Relaxed crystal structures

KCl4F5 (I4/m), relaxed in r2SCAN:
{"group": "I4/m", "cell": {"a": 8.72, "c": 5.564}, "sites": [["F", "2a", 0, 0, 0], ["K", "2b", 0, 0, 0.5], ["Cl", "8h", 0.2425, 0.1153, 0], ["F", "8h", 0.4177, 0.1932, 0]]}

RbCl4F5 (I4/m), relaxed in r2SCAN:
{"group": "I4/m", "cell": {"a": 8.698, "c": 5.785}, "sites": [["F", "2a", 0, 0, 0], ["Rb", "2b", 0, 0, 0.5], ["Cl", "8h", 0.2484, 0.1028, 0], ["F", "8h", 0.428, 0.1711, 0]]}

CaY4ON4 (I4/m), relaxed in r2SCAN:
{"group": "I4/m", "cell": {"a": 7.734, "c": 4.873}, "sites": [["Y", "8h", 0.1963, 0.3966, 0], ["Ca", "2a", 0, 0, 0], ["O", "2b", 0, 0, 0.5], ["N", "8h", 0.1045, 0.6921, 0]]}

MgSc4ON4 (I4/m), relaxed in r2SCAN:
{"group": "I4/m", "cell": {"a": 7.058, "c": 4.464}, "sites": [["Sc", "8h", 0.1964, 0.3959, 0], ["Mg", "2a", 0, 0, 0], ["O", "2b", 0, 0, 0.5], ["N", "8h", 0.1025, 0.6972, 0]]}

Mg4ScPS4 (I4/m), relaxed in r2SCAN:
{"group": "I4/m", "cell": {"a": 8.306, "c": 5.244}, "sites": [["Mg", "8h", 0.2045, 0.4009, 0], ["Sc", "2a", 0, 0, 0], ["P", "2b", 0, 0, 0.5], ["S", "8h", 0.0954, 0.6989, 0]]}

Mg4ScPS4 (Cm), relaxed in r2SCAN:
{"group": "Cm", "cell": {"a": 11.772, "b": 5.236, "c": 8.315, "beta": 134.91}, "sites": [["Mg", "2a", 0, 0, 0], ["Mg", "2a", 0.1992, 0, 0.8014], ["Mg", "2a", 0.408, 0, 0.6128], ["Mg", "2a", 0.6125, 0, 0.4155], ["Sc", "2a", 0.8088, 0, 0.2257], ["P", "2a", 0.9049, 0, 0.6083], ["S", "2a", 0.0991, 0, 0.4017], ["S", "2a", 0.3069, 0, 0.2062], ["S", "2a", 0.5063, 0, 0.0117], ["S", "2a", 0.7095, 0, 0.8172]]}

Li4SeO5 (I4/m), relaxed in r2SCAN:
{"group": "I4/m", "cell": {"a": 6.542, "c": 3.943}, "sites": [["Li", "8h", 0.2018, 0.3842, 0], ["Se", "2a", 0, 0, 0], ["O", "2b", 0, 0, 0.5], ["O", "8h", 0.075, 0.7414, 0]]}

SrCa4O5 (I4/m), relaxed in SCAN:
{"group": "I4/m", "cell": {"a": 7.678, "c": 4.874}, "sites": [["Ca", "8h", 0.1979, 0.4, 0], ["Sr", "2a", 0, 0, 0], ["O", "2b", 0, 0, 0.5], ["O", "8h", 0.1052, 0.6909, 0]]}

Ca5Te4Se (I4/m), relaxed in SCAN:
{"group": "I4/m", "cell": {"a": 9.93, "c": 6.299}, "sites": [["Ca", "8h", 0.2124, 0.4041, 0], ["Ca", "2a", 0, 0, 0], ["Se", "2b", 0, 0, 0.5], ["Te", "8h", 0.097, 0.6999, 0]]}
